Relaxed point defects in LaBiOSe2 (P4/nmm)

Each is one defect in a periodic cell, named by the atoms that it adds and removes. Nearby atoms may have rearranged, and its site needn't be the most stable one. Unless it was free, the lattice is the bulk crystal's, which may come from another functional.

One Se vacancy (Bi16La16O16Se31, charge +2), loosely relaxed in r2SCAN+rVV10:
79
Lattice="8.2461 8.2461 0 -8.2461 8.2461 0 0 0 14.6289" pbc="T T T"
O -3.095 3.098 0.023
O -5.142 5.148 0.025
O -1.04 5.152 0.024
O 3.103 5.151 0.024
O -3.088 7.199 0.023
O 1.031 7.205 0.005
O 5.151 7.199 0.022
O -1.035 9.272 0.005
O 3.096 9.273 0.004
O -3.089 11.344 0.023
O 1.03 11.338 0.005
O -1.041 13.393 0.024
La 1.032 5.154 1.217
La -7.215 9.271 1.16
La -3.086 9.271 1.217
La 1.031 9.271 1.223
La 5.148 9.271 1.215
La 1.032 13.389 1.217
La -3.091 5.148 1.265
La -3.092 13.394 1.265
Se -1.018 3.071 2.736
Se -5.159 7.221 2.736
Se -5.164 11.317 2.735
Se -1.019 15.47 2.737
Se -1.029 7.212 2.769
Se 3.09 7.211 2.769
Se -1.03 11.333 2.769
Se 3.09 11.333 2.768
Bi -1.095 3.14 5.356
Bi -5.089 7.154 5.356
Bi -1.006 7.226 5.396
Bi 3.062 7.226 5.397
Bi 7.151 7.16 5.357
Bi -1.005 11.32 5.397
Bi 3.062 11.321 5.396
Bi -5.089 11.392 5.355
Se -7.209 9.275 5.73
Se -3.084 5.149 5.848
Se 1.036 5.137 5.828
Se -3.092 9.274 5.834
Se 5.166 9.275 5.832
Se -3.085 13.397 5.849
Se 1.036 13.409 5.83
Se 1.036 9.274 5.867
Bi -7.191 9.277 8.485
Se 3.04 3.05 8.841
Se -1.048 7.208 8.837
Se 3.073 7.209 8.84
Se -5.206 7.25 8.847
Se -1.05 11.341 8.838
Se 3.074 11.34 8.838
Se -1.021 3.056 8.86
Se 7.224 7.244 8.865
Bi -3.07 5.146 9.226
Bi -3.067 13.405 9.227
Bi 1.045 5.159 9.256
Bi -3.057 9.274 9.255
Bi 1.049 9.275 9.271
Bi 5.144 9.274 9.259
Bi 1.045 13.389 9.257
Se 1.03 5.074 11.888
Se -3.091 5.15 11.857
Se -3.165 9.268 11.885
Se 1.031 9.274 11.902
Se 5.224 9.275 11.89
Se -3.092 13.395 11.857
Se 1.035 13.472 11.889
La -1.082 3.14 13.448
La -5.101 7.158 13.448
La -1.027 7.214 13.423
La 3.09 7.214 13.423
La -1.028 11.33 13.424
La 3.088 11.333 13.424
La -5.102 11.385 13.447
La -1.082 15.404 13.447
O -1.021 1.026 14.563
O 1.032 3.075 14.563
O -7.215 7.22 14.565
O -5.163 9.271 14.564

One La vacancy (Bi16La15O16Se32, charge -3), relaxed in r2SCAN+rVV10:
79
Lattice="8.2461 8.2461 0 -8.2461 8.2461 0 0 0 14.6289" pbc="T T T"
O -3.117 3.118 0.034
O -5.128 5.129 0.035
O -1.057 5.179 0.035
O 3.117 5.177 0.033
O -3.068 7.189 0.034
O 1.031 7.215 0.01
O 5.128 7.189 0.033
O -1.03 9.276 0.012
O 3.093 9.276 0.011
O 1.032 11.338 0.01
O -3.067 11.362 0.033
O -1.056 13.374 0.033
La 1.031 5.093 1.206
La -3.092 5.153 1.246
La 5.154 5.153 1.242
La -3.154 9.276 1.207
La 1.033 9.277 1.201
La 5.214 9.275 1.207
La 1.031 13.46 1.206
Se -1.021 3.085 2.734
Se 3.085 3.089 2.733
Se -5.162 7.219 2.734
Se -1.023 15.465 2.732
Se -1.015 7.23 2.766
Se 3.079 7.229 2.763
Se -1.016 11.323 2.764
Se 3.079 11.323 2.766
Bi -1.023 3.084 5.316
Bi 3.087 3.086 5.314
Bi -5.16 7.219 5.317
Bi -1.023 15.468 5.314
Bi -1.036 7.21 5.381
Bi 3.098 7.209 5.378
Bi -1.037 11.341 5.38
Bi 3.099 11.342 5.381
Se 1.038 5.16 5.802
Se -7.207 9.277 5.841
Se -3.084 9.275 5.8
Se 1.041 9.277 5.841
Se 5.158 9.274 5.801
Se 1.038 13.391 5.802
Se -3.084 5.156 5.87
Se -3.084 13.396 5.866
Se -1.039 3.095 8.824
Se 3.089 3.095 8.826
Se -5.157 7.212 8.824
Se -1.038 7.215 8.8
Se 3.085 7.215 8.801
Se 7.206 7.213 8.825
Se -1.038 11.337 8.799
Se 3.083 11.334 8.799
Bi 1.03 1.031 9.245
Bi 1.03 5.155 9.24
Bi -3.089 9.276 9.239
Bi 5.156 9.277 9.238
Bi 1.031 13.398 9.239
Bi -3.09 5.154 9.278
Bi 1.032 9.276 9.278
Bi -3.089 13.398 9.278
Se 1.028 5.187 11.844
Se -3.064 9.275 11.843
Se 5.121 9.278 11.842
Se 1.031 13.366 11.842
Se 1.028 1.029 11.855
Se -3.093 5.152 11.893
Se 5.152 5.154 11.892
Se 1.03 9.276 11.895
La -0.992 3.051 13.473
La 3.052 3.051 13.473
La -1.047 7.199 13.462
La 3.108 7.199 13.461
La -5.193 7.254 13.473
La 7.255 7.254 13.471
La -1.047 11.353 13.461
La 3.109 11.354 13.461
O 1.031 3.31 14.465
O -4.936 9.276 14.467
O 6.997 9.275 14.466
O 1.03 15.241 14.463

One La vacancy (Bi16La15O16Se32, charge -2, atomic moments summing to 0.7 μB), relaxed in r2SCAN+rVV10:
79
Lattice="8.2461 8.2461 0 -8.2461 8.2461 0 0 0 14.6289" pbc="T T T"
O -3.117 3.117 0.036
O -5.127 5.129 0.032
O -1.057 5.178 0.033
O 3.119 5.177 0.032
O -3.068 7.19 0.036
O 1.031 7.217 0.009
O 5.128 7.189 0.037
O -1.032 9.277 0.009
O 3.092 9.277 0.01
O 1.031 11.339 0.007
O -3.068 11.363 0.036
O -1.058 13.374 0.033
La 1.032 5.097 1.201
La -3.092 5.153 1.239
La 5.154 5.153 1.24
La -3.147 9.276 1.205
La 1.029 9.28 1.198
La 5.207 9.276 1.205
La 1.032 13.456 1.201
Se -1.005 3.068 2.733
Se 3.071 3.075 2.739
Se -5.173 7.232 2.737
Se -1.008 15.479 2.736
Se -1.02 7.221 2.769
Se 3.086 7.216 2.768
Se -1.02 11.337 2.769
Se 3.084 11.334 2.768
Bi -1.025 3.086 5.337
Bi 3.086 3.086 5.342
Bi -5.161 7.218 5.34
Bi -1.024 15.466 5.339
Bi -1.034 7.209 5.394
Bi 3.094 7.209 5.395
Bi -1.035 11.342 5.395
Bi 3.095 11.341 5.395
Se -3.084 5.157 5.849
Se 1.039 5.157 5.799
Se -7.21 9.278 5.846
Se -3.081 9.274 5.794
Se 1.041 9.277 5.836
Se 5.161 9.274 5.794
Se -3.084 13.396 5.85
Se 1.039 13.393 5.799
Se -1.04 3.092 8.821
Se 3.088 3.094 8.823
Se -5.159 7.212 8.821
Se -1.041 7.215 8.799
Se 3.082 7.216 8.798
Se 7.207 7.213 8.819
Se -1.041 11.335 8.799
Se 3.082 11.334 8.799
Bi 1.034 5.156 9.235
Bi -7.212 9.276 9.243
Bi -3.09 9.276 9.231
Bi 5.156 9.276 9.233
Bi 1.035 13.396 9.234
Bi -3.091 5.153 9.27
Bi 1.035 9.276 9.271
Bi -3.09 13.399 9.27
Se 1.028 5.182 11.842
Se -3.066 9.274 11.84
Se 5.126 9.276 11.843
Se 1.032 13.372 11.841
Se 1.027 1.028 11.857
Se -3.093 5.153 11.89
Se 5.153 5.154 11.891
Se 1.03 9.276 11.891
La -0.991 3.05 13.473
La 3.052 3.051 13.47
La -1.046 7.2 13.455
La 3.106 7.2 13.455
La -5.195 7.256 13.471
La 7.255 7.255 13.472
La -1.047 11.353 13.454
La 3.107 11.353 13.454
O 1.032 3.311 14.467
O -4.934 9.277 14.47
O 6.996 9.276 14.471
O 1.031 15.241 14.467

One Bi vacancy (Bi15La16O16Se32, charge -3), loosely relaxed in r2SCAN+rVV10:
79
Lattice="8.2461 8.2461 0 -8.2461 8.2461 0 0 0 14.6289" pbc="T T T"
O 1.031 3.122 0.059
O -5.126 9.278 0.062
O 7.19 9.278 0.06
O 1.03 15.433 0.061
La 1.031 1.032 1.195
La -3.091 5.154 1.173
La 1.033 5.158 1.206
La 5.155 5.155 1.172
La -3.091 9.278 1.209
La 1.032 9.278 1.181
La 5.154 9.278 1.207
La 1.032 13.398 1.208
Se -1.03 3.097 2.787
Se 3.098 3.099 2.787
Se -5.15 7.211 2.789
Se -1.025 7.223 2.768
Se 3.093 7.221 2.768
Se -1.028 11.337 2.77
Se 3.089 11.334 2.767
Se -1.031 15.458 2.786
Bi -1.017 3.078 5.446
Bi 3.059 3.077 5.445
Bi -5.186 7.233 5.445
Bi -1.051 7.211 5.417
Bi 3.095 7.211 5.415
Bi 7.228 7.231 5.444
Bi -1.051 11.344 5.419
Bi 3.096 11.345 5.415
Se -3.081 5.157 5.784
Se 1.041 5.169 5.797
Se -3.084 9.28 5.796
Se 1.043 9.278 5.791
Se 5.165 9.278 5.793
Se -3.081 13.4 5.783
Se 1.042 13.39 5.794
Se -7.206 9.278 5.923
Se -1.013 3.103 8.764
Se 3.077 3.11 8.771
Se -5.169 7.215 8.772
Se -1.037 7.243 8.797
Se 3.101 7.243 8.803
Se -1.036 11.327 8.797
Se 3.102 11.322 8.799
Se -1.016 15.461 8.764
Bi 1.029 5.021 9.24
Bi -3.086 5.156 9.17
Bi 5.16 5.158 9.17
Bi -3.256 9.279 9.242
Bi 1.03 9.283 9.23
Bi 5.328 9.284 9.242
Bi 1.023 13.536 9.24
Se -3.094 5.156 11.856
Se 1.033 5.168 11.889
Se 5.152 5.155 11.855
Se -3.088 9.276 11.889
Se 1.033 9.276 11.877
Se 5.153 9.278 11.888
Se 1.03 13.39 11.888
Se -7.211 9.278 11.965
La -0.978 3.044 13.371
La 3.043 3.043 13.369
La -1.044 7.205 13.398
La 3.108 7.205 13.398
La -5.203 7.266 13.372
La -1.044 11.351 13.397
La 3.106 11.351 13.397
La -0.978 15.512 13.372
O -1.025 5.157 14.62
O 3.089 5.156 14.62
O -3.091 7.22 14.622
O 1.033 7.22 14.618
O 5.156 7.221 14.621
O -1.028 9.278 14.62
O 3.092 9.278 14.619
O -3.091 11.334 14.62
O 1.032 11.336 14.618
O 5.155 11.335 14.62
O -1.025 13.398 14.621
O 3.089 13.399 14.622

One Bi vacancy (Bi15La16O16Se32, charge -2, atomic moments summing to 0.6 μB), loosely relaxed in r2SCAN+rVV10:
79
Lattice="8.2461 8.2461 0 -8.2461 8.2461 0 0 0 14.6289" pbc="T T T"
O -3.092 3.094 0.002
O -5.152 5.152 0.002
O -1.032 5.157 0.003
O 3.094 5.158 0.003
O -3.091 7.213 0.001
O 5.154 7.213 0.001
O -3.092 11.342 0.001
O -1.033 13.399 0.002
La 1.031 1.031 1.205
La 1.03 5.148 1.202
La -3.093 5.153 1.211
La 5.153 5.154 1.212
La -3.101 9.277 1.199
La 1.031 9.279 1.194
La 5.163 9.276 1.199
La 1.03 13.408 1.201
Se -1.025 3.088 2.779
Se 3.085 3.086 2.778
Se -5.161 7.222 2.778
Se -1.027 7.222 2.762
Se 3.092 7.223 2.763
Se 7.222 7.222 2.779
Se -1.03 11.335 2.762
Se 3.09 11.333 2.762
Bi -1.018 3.076 5.447
Bi 3.053 3.073 5.446
Bi -5.193 7.237 5.446
Bi -1.054 7.212 5.411
Bi 3.088 7.214 5.411
Bi 7.227 7.235 5.447
Bi -1.054 11.344 5.412
Bi 3.087 11.342 5.41
Se -3.075 5.156 5.782
Se 1.048 5.166 5.803
Se -3.081 9.28 5.8
Se 1.049 9.278 5.794
Se 5.174 9.281 5.803
Se -3.075 13.402 5.782
Se 1.046 13.393 5.799
Se -7.202 9.279 5.953
Se -1 3.09 8.808
Se 3.071 3.101 8.801
Se -5.178 7.22 8.803
Se -1.037 7.239 8.801
Se 3.105 7.241 8.807
Se -1.039 11.323 8.804
Se 3.104 11.322 8.806
Se -1.002 15.475 8.811
Bi 1.033 5.036 9.231
Bi -3.083 5.155 9.167
Bi -3.228 9.28 9.232
Bi 1.033 9.281 9.226
Bi 5.304 9.283 9.233
Bi -3.082 13.406 9.167
Bi 1.031 13.525 9.23
Se 1.03 1.034 11.926
Se -3.091 5.156 11.859
Se 1.033 5.155 11.886
Se 5.154 5.155 11.858
Se -3.1 9.28 11.886
Se 1.031 9.279 11.881
Se 5.163 9.279 11.888
Se 1.032 13.403 11.885
La -1.038 3.102 13.382
La 3.1 3.103 13.384
La -5.145 7.207 13.383
La -1.036 7.211 13.397
La 3.099 7.212 13.397
La 7.208 7.208 13.381
La -1.038 11.346 13.398
La 3.1 11.345 13.397
O -1.028 1.032 14.62
O 1.031 3.092 14.62
O -7.215 7.217 14.618
O 1.031 7.215 14.624
O -5.156 9.278 14.617
O -1.033 9.278 14.622
O 3.096 9.278 14.623
O 1.031 11.342 14.622

One interstitial O atom (Bi16La16O17Se32, charge -2), loosely relaxed in r2SCAN+rVV10:
81
Lattice="8.2461 8.2461 0 -8.2461 8.2461 0 0 0 14.6289" pbc="T T T"
O -5.011 9.277 0.028
O 3.201 9.278 0
O -0.9 1.031 0.084
O 1.152 3.099 0.056
O -7.094 7.209 0.055
La -2.939 5.108 1.187
La 1.159 5.174 1.212
La -2.961 9.278 1.207
La 1.137 9.278 1.204
La 5.284 9.278 1.244
La -2.94 13.447 1.188
La 1.159 13.381 1.211
La -7.004 9.277 1.402
Se -4.888 6.977 2.55
Se -4.888 11.575 2.55
Se -0.936 7.212 2.727
Se 3.176 7.245 2.737
Se -0.938 11.348 2.727
Se 3.179 11.315 2.739
Se -0.923 3.092 2.82
Se -0.922 15.462 2.819
O -6.301 9.277 3.868
Bi 2.678 2.739 5
Bi -5.567 7.569 4.999
Bi 3.012 7.141 5.372
Bi -1.169 7.201 5.362
Bi -1.172 11.355 5.362
Bi 3.011 11.416 5.375
Bi -1.241 3.145 5.477
Bi 7.003 7.163 5.476
Se 0.773 5.183 5.843
Se -3.392 9.277 5.773
Se 0.804 9.278 5.824
Se 0.77 13.374 5.841
Se 4.879 5.086 5.87
Se -3.362 5.223 5.867
Se 4.899 9.277 5.861
Se 0.448 1.031 6.428
Se 2.914 3.073 8.735
Se -5.336 7.239 8.736
Se -1.179 7.23 8.801
Se 2.958 7.218 8.811
Se -1.178 11.323 8.797
Se 2.96 11.334 8.812
Se -1.198 3.15 8.87
Se 7.048 7.159 8.871
Bi 1.075 5.138 9.237
Bi -3.083 5.179 9.246
Bi -3.086 9.278 9.227
Bi 1.065 9.278 9.207
Bi 5.205 9.277 9.243
Bi -3.081 13.374 9.246
Bi 1.074 13.415 9.235
Bi -7.173 9.279 9.347
Se 1.133 5.141 11.873
Se -3.002 5.157 11.886
Se -3.017 9.281 11.863
Se 1.114 9.278 11.854
Se 5.274 9.278 11.881
Se -3.001 13.405 11.886
Se 1.127 13.414 11.872
Se -7.083 9.276 12.005
La -0.921 7.209 13.398
La 3.21 7.231 13.406
La -0.922 11.346 13.398
La 3.209 11.325 13.405
La -0.873 3.051 13.465
La -5.046 7.217 13.464
La -5.046 11.338 13.465
La -0.874 15.503 13.464
O -2.97 3.06 14.62
O -5.037 5.111 14.59
O -0.895 5.145 14.61
O 3.21 5.198 14.591
O -2.953 7.206 14.598
O 1.137 7.229 14.606
O 5.276 7.249 14.622
O -0.921 9.278 14.602
O -2.953 11.349 14.598
O 1.137 11.326 14.605
O -0.896 13.41 14.61

One interstitial O atom (Bi16La16O17Se32, charge -1, atomic moments summing to 0.7 μB), relaxed in r2SCAN+rVV10:
81
Lattice="8.2461 8.2461 0 -8.2461 8.2461 0 0 0 14.6289" pbc="T T T"
O 1.134 3.089 0.036
O -7.112 7.218 0.036
O -5.043 9.277 0.01
O -0.913 1.031 0.056
La -2.971 5.131 1.195
La 1.136 5.166 1.209
La -2.972 9.278 1.191
La 1.126 9.278 1.201
La 5.259 9.278 1.228
La -2.973 13.424 1.195
La 1.137 13.388 1.208
La -7.065 9.277 1.33
Se -4.951 7.099 2.591
Se -4.952 11.457 2.594
Se -0.946 7.214 2.724
Se 3.168 7.228 2.735
Se -0.946 11.348 2.725
Se 3.169 11.337 2.737
Se -0.938 3.085 2.78
Se -0.939 15.469 2.779
O -6.398 9.275 4.302
Bi -5.364 7.454 5.135
Bi -5.366 11.097 5.137
Bi -1.221 3.168 5.421
Bi 7.022 7.139 5.42
Bi -1.088 7.197 5.365
Bi 3.04 7.152 5.368
Bi -1.086 11.358 5.366
Bi 3.037 11.404 5.371
Se 0.816 5.139 5.816
Se 4.899 5.069 5.839
Se -3.342 5.236 5.839
Se -3.277 9.276 5.797
Se 0.848 9.275 5.817
Se 4.907 9.279 5.839
Se 0.815 13.42 5.822
Se 0.482 1.028 6.255
Se -1.199 3.119 8.818
Se 2.934 3.07 8.762
Se -5.313 7.238 8.763
Se -1.169 7.221 8.802
Se 2.954 7.209 8.8
Se 7.048 7.188 8.815
Se -1.167 11.333 8.804
Se 2.952 11.345 8.801
Bi 1.064 5.137 9.236
Bi -3.071 5.167 9.244
Bi -3.069 9.277 9.235
Bi 1.06 9.277 9.224
Bi 5.188 9.277 9.247
Bi -3.07 13.388 9.243
Bi 1.063 13.417 9.238
Bi -7.172 9.277 9.333
Se -3.007 5.15 11.879
Se 1.117 5.14 11.871
Se -3.018 9.281 11.869
Se 1.114 9.278 11.86
Se 5.253 9.28 11.88
Se -3.01 13.413 11.878
Se 1.114 13.418 11.874
Se -7.113 9.275 11.963
La -0.909 3.069 13.45
La -5.058 7.217 13.444
La -0.93 7.21 13.397
La 3.193 7.224 13.41
La -5.059 11.338 13.443
La -0.93 11.346 13.396
La 3.193 11.332 13.408
La -0.909 15.486 13.45
O -2.99 3.074 14.621
O -5.053 5.133 14.605
O -0.919 5.149 14.615
O 3.192 5.176 14.605
O -2.975 7.208 14.6
O 1.126 7.22 14.611
O 5.255 7.235 14.622
O -0.927 9.278 14.6
O 3.188 9.278 14.626
O -2.975 11.347 14.599
O 1.126 11.335 14.61
O -0.92 13.406 14.615

One interstitial Se atom (Bi16La16O16Se33, charge -2), relaxed in r2SCAN+rVV10:
81
Lattice="8.2461 8.2461 0 -8.2461 8.2461 0 0 0 14.6289" pbc="T T T"
O 1.024 3.101 -0.001
O -3.084 7.206 0.005
O 1.047 7.23 -0.001
O -5.152 9.278 0.005
O 7.195 9.277 0.045
O -3.084 11.348 0.006
O 1.047 11.324 -0.001
O -1.007 9.277 0.058
La -3.102 5.157 1.192
La 1.043 5.151 1.19
La 5.145 5.15 1.192
La -7.208 9.276 1.224
La -3.101 9.276 1.23
La 1.043 9.277 1.227
La 5.146 9.277 1.223
La 1.043 13.403 1.19
Se 3.09 3.158 2.603
Se -5.157 7.152 2.604
Se -1.114 3.186 2.701
Se -0.942 7.129 2.718
Se -0.945 11.421 2.724
Se -1.117 15.369 2.701
Se 3.098 7.214 2.76
Se 3.099 11.343 2.759
Se 0.953 1.033 4.586
Se -3.018 9.277 4.64
Bi -0.962 3.078 5.325
Bi -1.038 7.22 5.349
Bi -5.109 7.265 5.287
Bi -5.105 11.33 5.284
Bi -0.956 15.494 5.323
Bi 3.12 7.201 5.394
Bi -1.031 11.35 5.356
Bi 3.121 11.368 5.393
Se 1.044 5.141 5.832
Se 1.036 9.278 5.796
Se 5.17 9.278 5.789
Se 1.044 13.416 5.831
Se -3.082 5.172 5.851
Se -3.078 13.388 5.858
Se -5.24 9.3 7.303
Se -1.018 3.094 8.762
Se -1.039 7.206 8.785
Se 3.096 7.21 8.835
Se -1.037 11.34 8.785
Se 3.095 11.34 8.835
Se -1.019 15.455 8.761
Bi 0.954 9.27 9.236
Bi 5.16 9.272 9.227
Bi 0.997 5.144 9.262
Bi 5.098 5.118 9.3
Bi -3.142 5.176 9.296
Bi 0.992 13.395 9.259
Bi 1.009 1.023 9.359
Bi -3.246 9.271 9.368
Se 3.099 3.147 10.029
Se -5.148 7.161 10.014
Se -3.007 5.061 11.921
Se 0.944 5.235 11.897
Se 5.24 5.244 11.921
Se 1.025 9.275 11.869
Se 5.158 9.278 11.861
Se 0.95 13.32 11.895
Se 0.965 1.029 12.04
Se -3.013 9.281 12.047
La -1.025 3.082 13.438
La -5.146 7.228 13.408
La -1.032 7.229 13.44
La 3.095 7.225 13.403
La 7.222 7.225 13.437
La -5.149 11.33 13.408
La -1.031 11.326 13.441
La 3.094 11.329 13.403
O -1.028 5.157 14.627
O 3.094 5.176 14.581
O 5.141 7.23 14.627
O 3.094 9.277 14.627
O 5.141 11.324 14.627
O -1.028 13.398 14.627
O 3.094 13.38 14.579
O 1.025 15.453 14.626

One interstitial Se atom (Bi16La16O16Se33, charge -1, atomic moments summing to 0.7 μB), loosely relaxed in r2SCAN+rVV10:
81
Lattice="8.2461 8.2461 0 -8.2461 8.2461 0 0 0 14.6289" pbc="T T T"
O -1.034 5.152 0.001
O -3.097 7.205 0.013
O 1.039 7.226 0.011
O -5.174 9.277 0
O 3.087 9.277 0
O 7.202 9.277 0.018
O -3.097 11.349 0.013
O 1.04 11.329 0.009
O -1.034 13.402 0.001
O -1.014 9.277 0.067
La 1.019 1.031 1.228
La 1.029 5.149 1.191
La -3.109 5.151 1.192
La 5.137 5.156 1.192
La -3.108 9.277 1.215
La 1.038 9.278 1.234
La 5.141 9.277 1.211
La 1.029 13.405 1.191
Se 3.084 3.141 2.623
Se -5.163 7.168 2.625
Se -1.116 3.179 2.696
Se 7.126 7.129 2.698
Se -0.992 7.168 2.736
Se -0.99 11.391 2.735
Se 3.085 7.214 2.762
Se 3.086 11.343 2.761
Se 0.91 1.029 4.737
Se -3.012 9.28 4.802
Bi -1.029 3.086 5.325
Bi 3.004 3.2 5.269
Bi -5.246 7.127 5.272
Bi 7.218 7.233 5.326
Bi -1.069 7.234 5.369
Bi 3.094 7.22 5.393
Bi -1.067 11.33 5.368
Bi 3.094 11.346 5.392
Se 0.988 5.162 5.843
Se 1.017 9.28 5.815
Se 5.135 9.28 5.792
Se 0.992 13.399 5.844
Se 5.107 5.118 5.858
Se -3.133 5.194 5.855
Se -4.824 9.29 7.161
Se -0.926 3.07 8.729
Se -0.925 15.484 8.734
Se -0.981 7.208 8.81
Se 3.152 7.213 8.831
Se -0.979 11.345 8.803
Se 3.155 11.339 8.831
Bi -7.157 9.274 9.238
Bi 0.994 9.274 9.245
Bi 5.169 9.274 9.234
Bi 0.99 5.145 9.275
Bi 5.103 5.127 9.293
Bi -3.141 5.175 9.296
Bi 0.99 13.403 9.27
Bi -3.095 9.273 9.47
Se -5.08 7.181 9.926
Se -5.081 11.373 9.931
Se 0.955 1.028 11.899
Se -3.015 5.069 11.92
Se 0.957 5.212 11.904
Se 5.232 5.237 11.916
Se 1.02 9.277 11.88
Se 5.15 9.276 11.864
Se 0.958 13.34 11.899
Se -3.008 9.277 12.116
La -1.033 3.084 13.423
La -5.157 7.221 13.402
La -1.031 7.223 13.449
La 3.086 7.223 13.406
La 7.213 7.223 13.423
La -5.156 11.333 13.401
La -1.031 11.33 13.447
La 3.087 11.33 13.406
O 1.02 3.09 14.611
O 3.081 5.168 14.588
O 5.137 7.229 14.621
O 5.137 11.324 14.621
O 3.081 13.385 14.588
O 1.02 15.464 14.613

One interstitial La atom (Bi16La17O16Se32, charge +3), loosely relaxed in r2SCAN+rVV10:
81
Lattice="8.2461 8.2461 0 -8.2461 8.2461 0 0 0 14.6289" pbc="T T T"
La -7.145 9.277 0.677
La -3.012 5.157 1.184
La 1.116 5.152 1.164
La -3.013 9.277 1.165
La 1.111 9.278 1.196
La 5.235 9.278 1.16
La -3.012 13.398 1.184
La 1.116 13.403 1.164
Se -0.958 7.199 2.733
Se 3.188 7.216 2.723
Se 3.188 11.342 2.723
Se -0.959 11.363 2.734
Se -0.808 2.955 2.876
Se -5.086 7.217 2.856
Se -5.084 11.336 2.858
Se -0.808 15.602 2.88
La -6.922 9.278 3.742
Bi -0.994 7.239 5.344
Bi 3.056 7.261 5.328
Bi -0.996 11.317 5.344
Bi 3.055 11.297 5.329
Bi -1.111 3.165 5.6
Bi 7.134 7.145 5.603
Bi 3.201 3.223 5.713
Bi -5.046 7.085 5.711
Se -3.241 5.124 5.85
Se 0.889 9.279 5.827
Se 4.972 9.279 5.818
Se 0.867 5.135 5.857
Se 5.003 5.187 5.852
Se -3.259 9.277 5.852
Se 0.863 13.42 5.855
Se 0.63 1.032 6.407
Se 2.955 11.329 8.749
Se -1.179 3.105 8.849
Se 2.944 3.081 8.846
Se -5.3 7.226 8.845
Se -1.168 7.2 8.751
Se 2.952 7.225 8.751
Se 7.066 7.201 8.849
Se -1.17 11.355 8.751
Bi 1.031 5.21 9.248
Bi -3.023 9.277 9.249
Bi 5.115 9.277 9.238
Bi 1.032 13.344 9.247
Bi -3.077 5.15 9.259
Bi 1.051 9.278 9.271
Bi -3.078 13.404 9.261
Bi -7.209 9.276 9.446
Se -3.023 5.164 11.875
Se 1.101 5.177 11.865
Se -3.004 9.278 11.866
Se 1.104 9.281 11.888
Se 5.202 9.279 11.855
Se -3.023 13.398 11.877
Se 1.1 13.382 11.863
Se -7.126 9.276 12.021
La -1.018 3.161 13.309
La -5.011 7.153 13.318
La -5.011 11.402 13.318
La -1.018 15.394 13.309
La -0.943 7.225 13.4
La 3.163 7.225 13.396
La -0.943 11.331 13.4
La 3.163 11.33 13.395
O -1.016 1.031 14.478
O 1.105 3.157 14.486
O -7.142 7.151 14.486
O -5.011 9.277 14.493
O -3.008 3.103 14.619
O -0.963 5.15 14.622
O -5.061 5.153 14.615
O 3.185 5.155 14.615
O -3.012 7.201 14.617
O 1.111 7.212 14.621
O 5.237 7.206 14.62
O -0.955 9.278 14.623
O 3.176 9.278 14.619
O 1.111 11.343 14.621
O -3.013 11.353 14.617
O -0.963 13.405 14.623

One interstitial La atom (Bi16La17O16Se32, charge +2, atomic moments summing to 0.7 μB), loosely relaxed in r2SCAN+rVV10:
81
Lattice="8.2461 8.2461 0 -8.2461 8.2461 0 0 0 14.6289" pbc="T T T"
La -7.141 9.277 0.7
La -3.014 5.155 1.192
La 1.115 5.15 1.171
La -3.017 9.277 1.172
La 1.112 9.278 1.2
La 5.234 9.277 1.167
La -3.014 13.399 1.192
La 1.115 13.404 1.171
Se -0.954 7.201 2.726
Se 3.188 7.215 2.717
Se 3.186 11.343 2.719
Se -0.954 11.358 2.728
Se -5.096 7.25 2.844
Se -5.097 11.306 2.845
Se -0.838 2.976 2.864
Se -0.838 15.576 2.864
La -7.008 9.277 3.789
Bi -0.981 7.235 5.348
Bi 3.097 7.257 5.338
Bi -0.98 11.323 5.35
Bi 3.099 11.3 5.339
Bi -1.103 3.211 5.622
Bi -1.103 15.344 5.623
Bi -5.059 7.164 5.685
Bi -5.06 11.392 5.686
Se -3.251 5.135 5.836
Se 0.903 5.184 5.846
Se 4.993 5.178 5.836
Se 0.894 9.279 5.832
Se 5.025 9.278 5.824
Se 0.905 13.373 5.848
Se -3.224 9.279 5.89
Se 0.572 1.032 6.446
Se 2.934 3.073 8.838
Se -5.312 7.234 8.835
Se -1.164 7.208 8.755
Se 2.965 7.231 8.755
Se -1.167 11.345 8.755
Se 2.968 11.323 8.756
Se -1.181 3.132 8.856
Se 7.065 7.178 8.856
Bi -3.085 5.165 9.243
Bi 1.04 5.205 9.233
Bi -3.025 9.276 9.245
Bi 5.129 9.277 9.218
Bi 1.04 13.349 9.229
Bi -3.085 13.391 9.242
Bi 1.056 9.278 9.26
Bi 1.026 1.03 9.44
Se 5.203 9.279 11.845
Se -3.026 5.164 11.868
Se 1.098 5.175 11.859
Se -3.004 9.279 11.867
Se 1.1 9.281 11.883
Se -3.028 13.398 11.867
Se 1.099 13.384 11.854
Se -7.126 9.277 12.028
La -1.017 3.157 13.316
La -5.014 7.154 13.323
La -5.014 11.401 13.323
La -1.017 15.398 13.316
La -0.945 7.223 13.404
La 3.162 7.224 13.397
La -0.946 11.332 13.404
La 3.162 11.331 13.397
O -1.015 1.031 14.486
O 1.106 3.156 14.49
O -7.141 7.151 14.49
O -5.011 9.277 14.495
O -3.011 3.104 14.615
O -0.964 5.149 14.622
O -5.062 5.153 14.615
O 3.184 5.155 14.615
O -3.013 7.2 14.616
O 1.11 7.211 14.618
O 5.235 7.205 14.614
O -0.956 9.278 14.623
O 3.175 9.278 14.615
O 1.11 11.344 14.617
O -3.014 11.354 14.617
O -0.964 13.405 14.622
